Relaxed surfaces of Ra5Ta4O15 (P-3m1)

Miller indices refer to the conventional cell with roughly a = 5.9 Å, c = 12.0 Å. A slab's termination, or an adsorbate's site, needn't be the most stable one. Unless it was free, the lattice is the bulk crystal's, which may come from another functional.

A (0001) slab (15 O, 5 Ra and 4 Ta atoms), relaxed in r2SCAN:
24
Lattice="5.8905 0 0 -2.9453 5.1013 0 0 0 26.2512" pbc="T T F"
Ra 0 3.401 8.153
O 1.403 0.81 8.499
O 4.488 0.81 8.499
O 2.945 3.482 8.499
Ta 0 0 9.363
Ra 2.945 1.7 10.565
O 0 1.765 10.837
O -1.417 4.219 10.837
O 1.417 4.219 10.837
Ta 0 3.401 11.902
Ra 0 0 13.126
O 2.945 0 13.126
O -1.473 2.551 13.126
O 1.473 2.551 13.126
Ta 2.945 1.7 14.349
O 1.528 0.882 15.415
O 4.362 0.882 15.415
O 2.945 3.336 15.415
Ra 0 3.401 15.686
Ta 0 0 16.888
O 0 1.62 17.752
O -1.542 4.291 17.752
O 1.542 4.291 17.752
Ra 2.945 1.7 18.098

A (01-12) slab (45 O, 15 Ra and 12 Ta atoms), relaxed in r2SCAN:
72
Lattice="5.8905 0 0 0 15.7852 0 0 0 27.5976" pbc="T T F"
O 2.902 1.533 7.548
O 1.316 14.687 8.102
O 4.49 14.687 8.1
Ta 2.902 15.662 8.262
O 1.395 11.884 8.371
O 4.41 11.881 8.37
Ta 5.847 12.998 8.524
Ra 2.899 9.763 9.002
O 5.846 8.843 9.509
Ra 5.846 6.2 9.663
Ra 2.9 3.264 9.815
O 2.901 6.073 9.817
O 2.902 0.38 10.086
O 5.847 3.403 10.102
Ra 5.847 0.353 10.291
O 5.846 13.352 10.326
Ra 2.902 12.951 10.679
Ta 5.846 9.394 11.291
O 1.388 10.578 11.274
O 4.414 10.578 11.274
O 1.443 7.715 11.626
O 4.359 7.715 11.626
Ta 2.901 6.424 11.69
O 1.422 4.928 11.914
O 4.381 4.928 11.914
Ta 5.846 3.46 12.024
O 1.426 2.102 12.079
O 4.376 2.102 12.079
O 1.481 15.076 12.291
O 4.322 15.077 12.291
Ta 2.902 0.482 12.412
Ra 5.846 12.698 13.05
Ra 2.901 9.563 13.415
O 2.901 12.356 13.377
O 5.846 9.497 13.539
O 2.901 6.594 13.799
Ra 5.846 6.594 13.799
O 5.846 3.692 14.059
O 2.901 0.833 14.221
Ra 2.901 3.626 14.183
Ra 5.846 0.491 14.547
Ta 2.902 12.707 15.185
O 1.481 13.898 15.307
O 4.322 13.898 15.307
O 1.426 11.087 15.518
O 4.376 11.087 15.518
Ta 5.846 9.729 15.573
O 1.422 8.261 15.683
O 4.381 8.261 15.683
Ta 2.901 6.765 15.907
O 1.443 5.474 15.972
O 4.359 5.474 15.972
O 1.388 2.611 16.323
O 4.414 2.611 16.324
Ta 5.846 3.794 16.307
Ra 2.902 0.238 16.918
Ra 5.847 12.836 17.306
O 5.846 15.622 17.272
O 5.847 9.786 17.496
O 2.902 12.809 17.512
O 2.901 7.116 17.78
Ra 2.9 9.925 17.783
Ra 5.846 6.989 17.934
O 5.846 4.346 18.088
Ra 2.899 3.426 18.596
Ta 5.847 0.191 19.074
O 1.395 1.305 19.227
O 4.41 1.308 19.227
Ta 2.902 13.312 19.336
O 1.316 14.287 19.496
O 4.49 14.287 19.498
O 2.902 11.656 20.05
